Relaxed surfaces of TiNi5Pb2 (I4/mmm)

Miller indices refer to the conventional cell with roughly a = 3.7 Å, c = 19.1 Å. A slab's termination, or an adsorbate's site, needn't be the most stable one. Unless it was free, the lattice is the bulk crystal's, which may come from another functional.

A (001) slab (5 Ni, 2 Pb and 1 Ti atoms), relaxed in RPBE:
8
Lattice="3.5264 0 0 0 3.5264 0 0 0 22.6065" pbc="T T F"
Pb 0 0 7.301
Ni 1.763 0 9.455
Ni 0 1.763 9.455
Ni 0 0 11.303
Ti 1.763 1.763 11.303
Ni 1.763 0 13.152
Ni 0 1.763 13.152
Pb 0 0 15.305

A (001) slab with H added as an adsorbate (1 H, 10 Ni, 4 Pb and 2 Ti atoms), relaxed in RPBE with the first 10 atoms held:
17
Lattice="3.5264 3.5264 0 -3.5264 3.5264 0 0 0 22.6065" pbc="T T F"
Pb 0 0 6.051
Pb 0 3.526 6.051
Ni 0 1.763 8.205
Ni -1.763 3.526 8.205
Ni 1.763 3.526 8.205
Ni 0 5.29 8.205
Ni 0 0 10.053
Ti -1.763 1.763 10.053
Ti 1.763 1.763 10.053
Ni 0 3.526 10.053
Ni 0.017 1.763 11.938
Ni -1.763 3.544 11.938
Ni 1.763 3.509 11.938
Ni -0.017 5.29 11.938
H -1.763 1.763 12.191
Pb 0 0 14.104
Pb 0 3.526 14.104
